Relaxed structures: I4/mmm La2BiO2(101) on F-43m ZnS(100)

3 cells of La2BiO2(101) on 6 of ZnS(100), with [1-1-1] along [01-1]; the film is strained by +1.1% and −4.4% in the plane and +2.0% along its normal. The learned potential PET-MAD placed the film on the substrate, for up to three pairs of terminations. DFT then relaxed up to 6 Å on each side of the interface, with the rest of the substrate held and the rest of the film rigid, and the same atoms of each slab alone.

The interface (9 Bi, 18 La, 18 O, 42 S and 42 Zn atoms), relaxed in r2SCAN+rVV10:
129
Lattice="0 7.595 0 -11.3925 -3.7975 0 0 0 43.2" pbc="T T F"
S -7.599 1.899 6.726
S -0.004 1.899 6.726
S -3.802 5.696 6.726
Zn -3.8 -0.449 8.334
Zn -7.599 0.452 8.335
Zn -0.004 0.452 8.335
Zn -7.597 3.349 8.334
Zn -0.002 3.349 8.334
Zn -3.801 4.25 8.335
S -9.5 0.003 9.599
S -5.699 0.003 9.597
S -1.905 0.003 9.599
S -9.496 3.801 9.597
S -5.702 3.801 9.599
S -1.901 3.8 9.597
Zn -9.471 -1.896 10.951
Zn -5.725 -1.896 10.953
Zn -9.522 1.902 10.953
Zn -5.673 1.902 10.951
Zn -1.927 1.902 10.953
Zn -1.876 5.699 10.951
S -7.598 -1.898 12.308
S -7.598 1.899 12.279
S -3.8 1.899 12.308
S -0.003 1.899 12.279
S -3.8 5.696 12.279
S -0.003 5.697 12.308
Zn -7.595 0 13.634
Zn -3.797 0 13.634
Zn 0 0 13.634
Zn -7.595 3.798 13.634
Zn -3.797 3.797 13.634
Zn 0 3.798 13.634
S -9.494 0 14.977
S -5.696 0 14.977
S -1.899 0 14.977
S -9.494 3.798 14.977
S -5.696 3.797 14.977
S -1.899 3.798 14.977
Zn -9.494 -1.899 16.319
Zn -5.696 -1.899 16.319
Zn -9.494 1.899 16.319
Zn -5.696 1.899 16.319
Zn -1.899 1.899 16.319
Zn -1.899 5.696 16.319
S -7.595 -1.899 17.662
S -7.595 1.899 17.662
S -3.797 1.899 17.662
S 0 1.899 17.662
S -3.797 5.696 17.662
S 0 5.696 17.662
Zn -7.595 0 19.004
Zn -3.797 0 19.004
Zn 0 0 19.004
Zn -7.595 3.798 19.004
Zn -3.797 3.797 19.004
Zn 0 3.798 19.004
S -9.496 -0.084 20.331
S -5.711 -0.029 20.309
S -1.882 0.096 20.336
S -5.708 3.772 20.347
S -9.486 3.763 20.402
S -1.89 3.858 20.355
Zn -9.538 1.783 21.669
Zn -5.694 1.848 21.668
Zn -1.831 1.967 21.744
Zn -5.701 5.671 21.656
Zn -1.91 5.804 21.661
Zn -9.51 -1.909 21.766
S -3.808 2.087 22.945
S -7.606 1.558 23.005
S -0.029 5.638 23.021
S -3.845 5.993 22.982
S -7.526 -2.024 23.132
S -11.332 -1.848 23.197
Zn -8.173 3.528 23.89
Zn -3.185 4.115 24.03
Zn -0.024 7.496 24.347
Zn -3.632 0.283 24.398
Zn -0.883 3.91 24.434
Zn -7.225 -0.189 24.678
S -9.423 3.287 25.731
S -1.769 0.241 25.824
S -5.425 0.794 25.805
O -8.053 -1.055 26.244
O -0.392 3.806 26.337
O -4.357 4.757 26.425
La -10.268 -1.625 26.817
La -6.55 4.65 26.839
La -2.73 3.204 26.954
La -3.728 -0.882 27.924
La -11.3 1.816 27.957
La -7.435 0.548 28.054
O -6.013 -1.338 28.331
O -9.73 0.091 28.293
O -2.149 5.014 28.285
Bi -1.089 1.24 29.481
Bi -4.942 2.52 29.477
Bi -8.72 3.812 29.452
O -0.083 5.026 30.247
O -7.671 -0.067 30.291
O -3.885 6.246 30.261
La -9.946 -0.522 30.609
La -2.338 4.519 30.63
La -6.143 -1.834 30.658
La -3.364 0.304 31.983
La -7.162 1.57 31.983
La -10.959 2.836 31.983
O -5.618 -0.181 32.241
O -9.415 1.085 32.241
O -1.821 6.148 32.241
Bi -8.447 -2.794 33.542
Bi -0.852 2.269 33.542
Bi -4.649 3.535 33.542
O -3.543 -0.277 34.247
O -7.34 0.989 34.247
O -11.138 2.255 34.247
La -5.811 -0.797 34.571
La -9.608 0.469 34.571
La -2.013 5.532 34.571
La -3.173 0.987 36.177
La -6.97 2.253 36.177
La -10.768 3.519 36.177
O -5.393 0.638 36.343
O -9.191 1.903 36.343
O -1.596 6.967 36.343
Bi -8.178 -2.037 36.471
Bi -0.583 3.026 36.471
Bi -4.381 4.292 36.471

The strained slab of I4/mmm La2BiO2(101) alone (9 Bi, 18 La and 18 O atoms), relaxed in r2SCAN+rVV10:
45
Lattice="0 7.595 0 -11.3925 -3.7975 0 0 0 23.04" pbc="T T F"
O -8.247 -1.178 6.514
O -0.655 3.886 6.514
O -4.452 5.155 6.513
La -10.477 -1.527 6.922
La -2.884 3.539 6.922
La -6.679 4.8 6.926
La -3.922 -0.772 8.2
La -7.717 0.491 8.199
La -0.124 5.556 8.198
O -6.179 -1.243 8.469
O -9.975 0.028 8.464
O -2.383 5.088 8.466
Bi -1.336 1.226 9.247
Bi -5.137 2.493 9.245
Bi -8.941 3.764 9.249
O -4.12 -1.366 10.411
O -7.916 -0.1 10.41
O -0.323 4.961 10.41
La -6.385 -1.841 10.84
La -10.182 -0.575 10.838
La -2.587 4.488 10.838
La -3.566 0.362 12.049
La -7.363 1.628 12.049
La -11.161 2.894 12.049
O -5.82 -0.123 12.307
O -9.617 1.142 12.307
O -2.022 6.206 12.307
Bi -8.648 -2.737 13.608
Bi -1.053 2.327 13.608
Bi -4.851 3.592 13.608
O -3.744 -0.219 14.313
O -7.542 1.047 14.313
O -11.339 2.312 14.313
La -6.012 -0.74 14.637
La -9.81 0.526 14.637
La -2.215 5.59 14.637
La -3.374 1.045 16.243
La -7.172 2.311 16.243
La -10.969 3.576 16.243
O -1.797 -0.571 16.409
O -5.595 0.695 16.409
O -9.392 1.961 16.409
Bi -8.38 -1.979 16.538
Bi -0.785 3.084 16.538
Bi -4.582 4.35 16.538

The interface (9 Bi, 18 La, 18 O, 42 S and 42 Zn atoms), relaxed in r2SCAN+rVV10:
129
Lattice="0 7.595 0 -11.3925 -3.7975 0 0 0 43.2" pbc="T T F"
Zn -9.499 -1.897 7.308
Zn -5.702 1.901 7.308
Zn -1.904 5.698 7.308
S -7.39 -1.896 7.504
S -11.188 1.901 7.504
S -7.809 1.901 7.508
S -3.593 1.901 7.504
S -0.214 1.901 7.508
S -4.012 5.699 7.508
Zn -7.597 0.001 8.895
Zn -3.8 0.003 8.895
Zn -0.002 0.001 8.895
Zn -7.597 3.801 8.895
Zn -3.799 3.799 8.895
Zn -0.002 3.801 8.895
S -9.496 -0.014 10.245
S -5.698 0.018 10.247
S -1.901 -0.014 10.245
S -9.496 3.815 10.247
S -5.699 3.783 10.245
S -1.901 3.815 10.247
Zn -9.493 -1.897 11.606
Zn -5.696 -1.899 11.585
Zn -9.493 1.899 11.585
Zn -5.696 1.901 11.606
Zn -1.898 1.899 11.585
Zn -1.898 5.698 11.606
S -7.595 -1.899 12.928
S -7.595 1.899 12.928
S -3.797 1.899 12.928
S 0 1.899 12.928
S -3.797 5.696 12.928
S 0 5.696 12.928
Zn -7.595 0 14.271
Zn -3.797 0 14.271
Zn 0 0 14.271
Zn -7.595 3.798 14.271
Zn -3.797 3.797 14.271
Zn 0 3.798 14.271
S -9.494 0 15.614
S -5.696 0 15.614
S -1.899 0 15.614
S -9.494 3.798 15.614
S -5.696 3.797 15.614
S -1.899 3.798 15.614
Zn -9.494 -1.899 16.956
Zn -5.696 -1.899 16.956
Zn -9.494 1.899 16.956
Zn -5.696 1.899 16.956
Zn -1.899 1.899 16.956
Zn -1.899 5.696 16.956
S -7.595 -1.899 18.299
S -7.595 1.899 18.299
S -3.797 1.899 18.299
S 0 1.899 18.299
S -3.797 5.696 18.299
S 0 5.696 18.299
Zn -7.667 0.005 19.624
Zn -3.729 -0.004 19.625
Zn -7.56 3.791 19.629
Zn -3.783 3.8 19.663
Zn -0.009 3.808 19.659
Zn -0.036 7.58 19.66
S -5.701 0.155 20.854
S -9.47 3.774 20.938
S -1.906 -0.186 21.037
S -9.513 0.115 21.023
S -1.896 3.716 21.025
S -5.697 3.865 21.011
Zn -9.441 -1.913 22.188
Zn -5.581 -1.628 22.191
Zn -1.965 1.774 22.301
Zn -5.696 1.894 22.37
Zn -9.401 2.042 22.484
Zn -1.874 5.505 22.526
S -7.621 -1.447 23.534
S -0.005 1.535 23.516
S -3.827 1.667 23.683
S -3.926 5.445 23.745
S -11.278 1.843 23.924
S -7.489 2.233 23.917
Zn -6.382 4.275 23.909
Zn -10.687 -0.259 24.244
Zn -3.067 -0.235 24.995
O -9.93 -1.098 25.854
O -6.152 4.667 25.876
O -2.178 3.534 26.023
La -8.457 4.665 26.085
La -4.403 3.155 26.188
La -0.814 1.857 26.416
La -5.496 -1.045 27.402
La -1.695 5.352 27.412
La -9.321 0.397 27.538
O -7.792 -1.41 27.679
O -3.963 4.894 27.731
O -0.159 3.627 27.871
Bi -10.476 3.557 28.748
Bi -6.667 2.273 28.775
Bi -3.061 1.088 28.927
O -5.718 -1.55 29.67
O -1.91 4.806 29.737
O -9.489 -0.29 29.751
La -7.959 -2.019 30.044
La -0.396 3.036 30.105
La -4.157 4.313 30.059
La -5.184 0.103 31.414
La -8.982 1.368 31.414
La -1.387 6.432 31.414
O -7.438 -0.383 31.672
O -11.235 0.883 31.672
O -3.64 5.946 31.672
Bi -10.267 -2.996 32.973
Bi -2.672 2.067 32.973
Bi -6.469 3.333 32.973
O -5.363 -0.478 33.677
O -9.16 0.787 33.677
O -1.565 5.851 33.677
La -7.63 -0.999 34.002
La -0.035 4.064 34.002
La -3.833 5.33 34.002
La -4.993 0.786 35.607
La -8.79 2.051 35.607
La -1.195 7.115 35.607
O -3.416 -0.83 35.773
O -7.213 0.436 35.773
O -11.011 1.702 35.773
Bi -9.998 -2.239 35.902
Bi -2.403 2.825 35.902
Bi -6.201 4.091 35.902

The interface (9 Bi, 18 La, 18 O, 42 S and 42 Zn atoms), relaxed in r2SCAN+rVV10:
129
Lattice="0 7.595 0 -11.3925 -3.7975 0 0 0 43.2" pbc="T T F"
Zn -9.499 -1.897 6.975
Zn -5.702 1.901 6.975
Zn -1.904 5.698 6.975
S -7.39 -1.896 7.171
S -11.188 1.901 7.171
S -7.809 1.901 7.175
S -3.593 1.901 7.171
S -0.214 1.901 7.175
S -4.012 5.699 7.175
Zn -7.597 0.001 8.562
Zn -3.8 0.003 8.562
Zn -0.002 0.001 8.562
Zn -7.597 3.801 8.562
Zn -3.799 3.799 8.562
Zn -0.002 3.801 8.562
S -9.496 -0.014 9.912
S -5.698 0.018 9.914
S -1.901 -0.014 9.912
S -9.496 3.815 9.914
S -5.699 3.783 9.912
S -1.901 3.815 9.914
Zn -9.493 -1.897 11.273
Zn -5.696 -1.899 11.252
Zn -9.493 1.899 11.252
Zn -5.696 1.901 11.273
Zn -1.898 1.899 11.252
Zn -1.898 5.698 11.273
S -7.595 -1.899 12.596
S -7.595 1.899 12.596
S -3.797 1.899 12.596
S 0 1.899 12.596
S -3.797 5.696 12.596
S 0 5.696 12.596
Zn -7.595 0 13.938
Zn -3.797 0 13.938
Zn 0 0 13.938
Zn -7.595 3.798 13.938
Zn -3.797 3.797 13.938
Zn 0 3.798 13.938
S -9.494 0 15.281
S -5.696 0 15.281
S -1.899 0 15.281
S -9.494 3.798 15.281
S -5.696 3.797 15.281
S -1.899 3.798 15.281
Zn -9.494 -1.899 16.623
Zn -5.696 -1.899 16.623
Zn -9.494 1.899 16.623
Zn -5.696 1.899 16.623
Zn -1.899 1.899 16.623
Zn -1.899 5.696 16.623
S -7.595 -1.899 17.966
S -7.595 1.899 17.966
S -3.797 1.899 17.966
S 0 1.899 17.966
S -3.797 5.696 17.966
S 0 5.696 17.966
Zn -11.39 -0.001 19.302
Zn -7.581 0.005 19.317
Zn -3.809 0.01 19.306
Zn -11.377 3.8 19.318
Zn -7.641 3.794 19.301
Zn -3.772 3.788 19.311
S -1.904 -0.018 20.63
S -9.492 0.121 20.644
S -5.718 3.699 20.598
S -5.689 0.009 20.677
S -1.876 3.688 20.654
S -9.498 3.903 20.697
Zn -5.77 5.591 21.871
Zn -1.912 5.648 21.9
Zn -9.582 -1.73 22.011
Zn -1.874 1.798 22.085
Zn -5.71 1.916 22.101
Zn -9.482 1.982 22.051
S -3.814 5.136 23.157
S -7.572 -1.531 23.273
S -0.051 5.926 23.282
S -11.387 -1.823 23.477
S -3.786 1.703 23.466
S -7.595 2.015 23.48
Zn -4.231 -0.439 23.844
Zn -7.969 4.124 24.195
Zn -0.415 4.018 24.503
La -11.134 3.754 25.875
Bi -6.105 -1.081 25.99
O -8.774 3.941 25.978
Bi -2.471 5.419 26.06
Bi -9.737 0.171 26.249
O -1.321 1.434 26.315
O -5.149 2.651 26.429
La -3.528 1.111 26.484
La -7.283 2.133 26.56
La -8.479 -2.302 28.033
La -0.836 2.796 28.073
La -4.691 4.108 28.122
O -10.695 -2.832 28.289
O -3.118 2.35 28.435
O -6.97 3.539 28.426
Bi -5.809 -0.257 29.175
Bi -2.024 6.077 29.206
Bi -9.645 0.993 29.271
O -8.643 -2.878 30.381
O -1.039 2.169 30.384
O -4.871 3.425 30.429
La -10.912 -3.383 30.559
La -3.319 1.678 30.637
La -7.136 2.936 30.658
La -8.092 -1.181 31.857
La -0.497 3.882 31.857
La -4.294 5.148 31.857
O -10.36 -1.67 32.281
O -2.765 3.393 32.281
O -6.563 4.659 32.281
Bi -1.736 -0.393 33.588
Bi -5.534 0.873 33.588
Bi -9.332 2.139 33.588
O -8.292 -1.759 34.235
O -0.697 3.304 34.235
O -4.494 4.57 34.235
La -10.553 -2.231 34.503
La -2.958 2.833 34.503
La -6.756 4.098 34.503
La -7.809 -0.255 35.803
La -0.214 4.808 35.803
La -4.012 6.074 35.803
O -6.235 -1.864 36.227
O -10.032 -0.598 36.227
O -2.437 4.465 36.227

The strained slab of I4/mmm La2BiO2(101) alone (9 Bi, 18 La and 18 O atoms), relaxed in r2SCAN+rVV10:
45
Lattice="0 7.595 0 -11.3925 -3.7975 0 0 0 24" pbc="T T F"
Bi -5.75 -1.136 6.932
Bi -2.671 5.485 6.873
Bi -9.88 0.239 7.038
La -3.438 1.223 7.134
O -1.206 1.401 7.135
O -5.152 2.655 7.15
O -8.913 3.852 7.201
La -7.334 2.238 7.388
La -11.131 3.49 7.423
La -8.434 -2.228 8.895
La -0.843 2.854 8.92
La -4.69 4.028 8.995
O -3.112 2.285 9.21
O -10.711 -2.76 9.268
O -6.951 3.527 9.289
Bi -5.779 -0.232 10.007
Bi -2.086 6.127 10.018
Bi -9.633 1.043 10.084
O -8.637 -2.849 11.243
O -1.042 2.213 11.241
O -4.853 3.422 11.292
La -10.906 -3.355 11.502
La -3.298 1.684 11.499
La -7.136 2.957 11.537
La -8.081 -1.148 12.717
La -0.486 3.915 12.717
La -4.284 5.181 12.717
O -10.349 -1.637 13.14
O -2.754 3.426 13.14
O -6.552 4.692 13.14
Bi -1.725 -0.36 14.447
Bi -5.523 0.906 14.447
Bi -9.32 2.172 14.447
O -8.281 -1.726 15.094
O -0.686 3.337 15.094
O -4.483 4.603 15.094
La -10.542 -2.198 15.362
La -2.947 2.865 15.362
La -6.745 4.131 15.362
La -7.798 -0.222 16.662
La -0.203 4.841 16.662
La -4.001 6.107 16.662
O -6.224 -1.831 17.087
O -10.021 -0.565 17.087
O -2.426 4.498 17.087
